Relaxed crystal structures

ScTiN (Pmc21), relaxed in r2SCAN:
{"group": "Pmc2_1", "cell": {"a": 10.289, "b": 3.084, "c": 5.337}, "sites": [["Sc", "4c", 0.2388, 0.2478, 0], ["Ti", "2a", 0, 0.2503, 0.3339], ["Ti", "2b", 0.5, 0.2793, 0.3122], ["N", "4c", 0.1248, 0.2507, 0.667]]}

ScHfN (P-6m2), relaxed in r2SCAN:
{"group": "P-6m2", "cell": {"a": 3.163, "c": 10.693}, "sites": [["Sc", "2g", 0, 0, 0.2407], ["Hf", "1c", "1/3", "2/3", 0], ["Hf", "1d", "1/3", "2/3", 0.5], ["N", "2i", "2/3", "1/3", 0.1287]]}

YZrN (P-6m2), relaxed in r2SCAN:
{"group": "P-6m2", "cell": {"a": 3.331, "c": 11.304}, "sites": [["Y", "2g", 0, 0, 0.2388], ["Zr", "1c", "1/3", "2/3", 0], ["Zr", "1d", "1/3", "2/3", 0.5], ["N", "2i", "2/3", "1/3", 0.1213]]}

YHfN (P-6m2), relaxed in r2SCAN:
{"group": "P-6m2", "cell": {"a": 3.301, "c": 11.164}, "sites": [["Y", "2g", 0, 0, 0.2431], ["Hf", "1c", "1/3", "2/3", 0], ["Hf", "1d", "1/3", "2/3", 0.5], ["N", "2i", "2/3", "1/3", 0.1194]]}
